Relaxed structures: CuPd(110) on CuAlO2(01−12) (delafossite structure)

The metal film is strained to fit the substrate, and the learned potential PET-MAD placed it. DFT then relaxed the substrate's upper half and the film's two nearest planes, with the rest of the film rigid.

The substrate's slab alone (12 Al, 12 Cu and 24 O atoms), relaxed in r2SCAN+rVV10:
48
Lattice="0 5.8723 0 -8.5067 0 0 0 0 27.4964" pbc="T T F"
O -5.672 3.139 5.5
O -2.836 3.139 5.5
O -0.001 3.139 5.5
Cu -5.671 1.36 6.016
Cu -2.836 1.36 6.016
Cu 0 1.36 6.016
Al -7.089 4.103 6.074
Al -4.254 4.103 6.074
Al -1.418 4.103 6.074
O -5.671 5.404 6.423
O -2.836 5.404 6.423
O 0 5.404 6.423
O -7.089 3.844 7.895
O -4.254 3.844 7.895
O -1.418 3.844 7.895
Al -5.671 5.018 8.34
Al -2.836 5.018 8.34
Al 0 5.018 8.34
Cu -7.089 2.053 8.383
Cu -4.253 2.053 8.383
Cu -1.418 2.053 8.383
O -7.089 0.271 8.871
O -4.253 0.271 8.871
O -1.418 0.271 8.871
O -5.671 4.543 10.214
O -2.836 4.543 10.214
O 0 4.543 10.214
Cu -5.671 2.759 10.691
Cu -2.836 2.759 10.691
Cu 0 2.759 10.691
Al -7.089 5.667 10.732
Al -4.254 5.667 10.732
Al -1.418 5.667 10.732
O -5.671 0.969 11.174
O -2.836 0.969 11.174
O 0 0.969 11.174
O -7.089 5.286 12.651
O -4.254 5.286 12.651
O -1.418 5.286 12.651
Al -5.671 0.713 12.997
Al -2.836 0.713 12.997
Al 0 0.713 12.997
Cu -7.089 3.457 13.057
Cu -4.254 3.457 13.057
Cu -1.418 3.457 13.057
O -7.089 1.678 13.57
O -4.254 1.678 13.57
O -1.418 1.678 13.57

The strained film alone (16 Cu and 16 Pd atoms), relaxed in r2SCAN+rVV10:
32
Lattice="0 5.8723 0 -8.5067 0 0 0 0 27.4964" pbc="T T F"
Pd -4.423 0.803 15.731
Pd -0.169 0.803 15.731
Cu -6.549 2.271 15.715
Cu -2.296 2.271 15.715
Pd -4.423 3.739 15.731
Pd -0.169 3.739 15.731
Cu -6.549 5.207 15.715
Cu -2.296 5.207 15.715
Pd -6.55 0.803 17.805
Pd -2.296 0.803 17.805
Cu -4.423 2.271 17.804
Cu -0.17 2.271 17.804
Pd -6.55 3.739 17.805
Pd -2.296 3.739 17.805
Cu -4.423 5.207 17.804
Cu -0.17 5.207 17.804
Pd -4.422 0.804 19.904
Pd -0.168 0.804 19.904
Cu -6.548 2.272 19.904
Cu -2.295 2.272 19.904
Pd -4.422 3.74 19.904
Pd -0.168 3.74 19.904
Cu -6.548 5.209 19.904
Cu -2.295 5.209 19.904
Pd -6.548 0.804 22.002
Pd -2.295 0.804 22.002
Cu -4.422 2.272 22.002
Cu -0.168 2.272 22.002
Pd -6.548 3.74 22.002
Pd -2.295 3.74 22.002
Cu -4.422 5.209 22.002
Cu -0.168 5.209 22.002
